Relaxed structures: Im-3m V(110) on F-43m GaN(110)

9 cells of V(110) on 4 of GaN(110), with [1-11] along [1-1-1]; the film is strained by +0.6% and +0.6% in the plane and −0.8% along its normal. The learned potential PET-MAD placed the film on the substrate, for up to three pairs of terminations. DFT then relaxed up to 6 Å on each side of the interface, with the rest of the substrate held and the rest of the film rigid, and the same atoms of each slab alone.

The interface (Ga48N48V54), relaxed in r2SCAN+rVV10:
150
Lattice="6.359 4.4965 0 -6.359 4.4965 0 0 0 43.2" pbc="T T F"
N -3.177 3.362 6.797
N 0.003 3.362 6.797
N 3.182 3.362 6.797
N 0.003 7.858 6.797
Ga -1.588 2.466 7.025
Ga 1.592 2.466 7.025
Ga -1.588 6.962 7.025
Ga 1.592 6.962 7.025
Ga 0.002 0.015 8.355
Ga -3.178 4.512 8.355
Ga 0.002 4.512 8.355
Ga 3.182 4.512 8.355
N -4.768 5.612 8.395
N -1.588 5.612 8.395
N 1.591 5.612 8.395
N 4.771 5.612 8.395
Ga -1.589 2.258 10.006
Ga 1.591 2.258 10.006
N -3.179 3.382 9.979
N 0.001 3.382 9.979
N 3.18 3.382 9.979
Ga -1.589 6.754 10.006
Ga 1.591 6.754 10.006
N 0.001 7.878 9.979
Ga 0 0 11.572
N -1.59 1.124 11.572
N 1.59 1.124 11.572
Ga -3.179 4.497 11.572
Ga 0 4.497 11.572
Ga 3.179 4.497 11.572
N -1.59 5.621 11.572
N 1.59 5.621 11.572
Ga -1.59 2.248 13.162
Ga 1.59 2.248 13.162
N -3.18 3.372 13.162
N 0 3.372 13.162
N 3.179 3.372 13.162
Ga -1.59 6.745 13.162
Ga 1.59 6.745 13.162
N 0 7.869 13.162
Ga 0 0 14.752
N -1.59 1.124 14.752
N 1.59 1.124 14.752
Ga -3.179 4.497 14.752
Ga 0 4.497 14.752
Ga 3.179 4.497 14.752
N -1.59 5.621 14.752
N 1.59 5.621 14.752
Ga -1.59 2.248 16.342
Ga 1.59 2.248 16.342
N -3.18 3.372 16.342
N 0 3.372 16.342
N 3.179 3.372 16.342
Ga -1.59 6.745 16.342
Ga 1.59 6.745 16.342
N 0 7.869 16.342
Ga 0 0 17.931
N -1.59 1.124 17.931
N 1.59 1.124 17.931
Ga -3.179 4.497 17.931
Ga 0 4.497 17.931
Ga 3.179 4.497 17.931
N -1.59 5.621 17.931
N 1.59 5.621 17.931
Ga 1.589 2.245 19.526
Ga -1.596 2.259 19.515
N -3.179 3.387 19.523
N 0.001 3.37 19.505
N 3.178 3.364 19.511
Ga -1.592 6.741 19.54
Ga 1.594 6.756 19.505
N -0.004 7.862 19.498
N -1.608 1.141 21.09
Ga -3.162 4.511 21.114
Ga 0.003 4.507 21.074
Ga 3.179 4.496 21.087
Ga 6.334 4.505 21.061
N -4.772 5.604 21.121
N 1.59 5.63 21.086
N -1.579 5.626 21.161
N 3.178 3.319 22.631
N 0.022 3.369 22.619
Ga 1.576 6.78 22.645
N -0.029 7.896 22.636
Ga 1.587 2.205 22.727
N -3.165 3.387 22.691
Ga -1.568 2.2 22.775
Ga -1.58 6.714 22.81
Ga 5.967 4.671 24.099
Ga 0.376 4.343 24.225
Ga 3.312 4.381 24.217
N 1.767 5.679 24.218
Ga -3.587 4.159 24.384
N 1.438 1.234 24.471
N -1.659 6.175 24.719
V 0.434 2.427 25.966
V -3.38 6.172 26.005
V 1.388 6.525 25.967
V -1.334 7.582 26.104
V -5.503 4.488 26.205
V -0.946 4.948 26.168
V 4.513 5.621 26.168
N -1.324 3.019 26.26
V 2.068 4.221 26.352
V -3.107 3.533 26.686
V -0.519 0.512 28.198
V 1.624 2.05 28.201
V 3.701 3.561 28.235
V 0.119 6.996 28.235
V -1.179 2.982 28.288
V 0.843 4.531 28.296
V -1.977 5.597 28.265
V 2.978 5.957 28.308
V -4.161 4.049 28.518
V -1.156 7.486 30.326
V 0.29 2.498 30.355
V -2.542 3.472 30.426
V 2.398 3.993 30.369
V -5.422 4.501 30.352
V -0.452 4.981 30.356
V 4.544 5.475 30.366
V -3.262 6.037 30.377
V 1.667 6.448 30.395
V -0.388 0.471 32.411
V 1.731 1.97 32.411
V -1.095 2.969 32.411
V 3.851 3.469 32.411
V -3.921 3.968 32.411
V 1.025 4.468 32.411
V -1.802 5.467 32.411
V 3.144 5.967 32.411
V 0.318 6.966 32.411
V 0.316 2.469 34.533
V -2.511 3.468 34.533
V 2.435 3.968 34.533
V -5.337 4.468 34.533
V -0.391 4.967 34.533
V 4.555 5.467 34.533
V -3.217 5.966 34.533
V 1.729 6.466 34.533
V -1.098 7.465 34.533
V -0.394 0.47 36.478
V 1.725 1.969 36.478
V -1.101 2.968 36.478
V 3.845 3.468 36.478
V -3.927 3.967 36.478
V 1.019 4.467 36.478
V -1.807 5.466 36.478
V 3.139 5.966 36.478
V 0.312 6.965 36.478

The strained slab of Im-3m V(110) alone (V54), relaxed in r2SCAN+rVV10:
54
Lattice="6.359 4.4965 0 -6.359 4.4965 0 0 0 24" pbc="T T F"
V 0.199 2.575 6.942
V -2.626 3.575 6.942
V 2.32 4.074 6.942
V -5.453 4.574 6.942
V -0.508 5.073 6.941
V 4.439 5.573 6.942
V -3.332 6.073 6.941
V 1.613 6.571 6.942
V -1.214 7.569 6.941
V -0.507 0.576 8.917
V 1.613 2.075 8.917
V -1.213 3.075 8.917
V 3.732 3.574 8.917
V -4.04 4.074 8.916
V 0.906 4.573 8.917
V -1.92 5.573 8.917
V 3.026 6.072 8.917
V 0.2 7.071 8.917
V 0.2 2.575 11.006
V -2.627 3.575 11.005
V 2.319 4.074 11.005
V -5.453 4.574 11.005
V -0.507 5.073 11.006
V 4.439 5.572 11.005
V -3.334 6.072 11.005
V 1.613 6.572 11.005
V -1.213 7.571 11.005
V -0.508 0.577 13.031
V 1.611 2.076 13.031
V -1.215 3.075 13.031
V 3.731 3.575 13.031
V -4.041 4.075 13.031
V 0.905 4.574 13.031
V -1.921 5.574 13.031
V 3.025 6.073 13.031
V 0.198 7.072 13.031
V 0.196 2.576 15.153
V -2.631 3.575 15.153
V 2.315 4.074 15.153
V -5.457 4.574 15.153
V -0.511 5.074 15.153
V 4.435 5.573 15.153
V -3.337 6.073 15.153
V 1.609 6.573 15.153
V -1.217 7.572 15.153
V -0.514 0.577 17.098
V 1.606 2.076 17.098
V -1.22 3.075 17.098
V 3.725 3.574 17.098
V -4.047 4.074 17.098
V 0.899 4.574 17.098
V -1.927 5.573 17.098
V 3.019 6.072 17.098
V 0.193 7.072 17.098
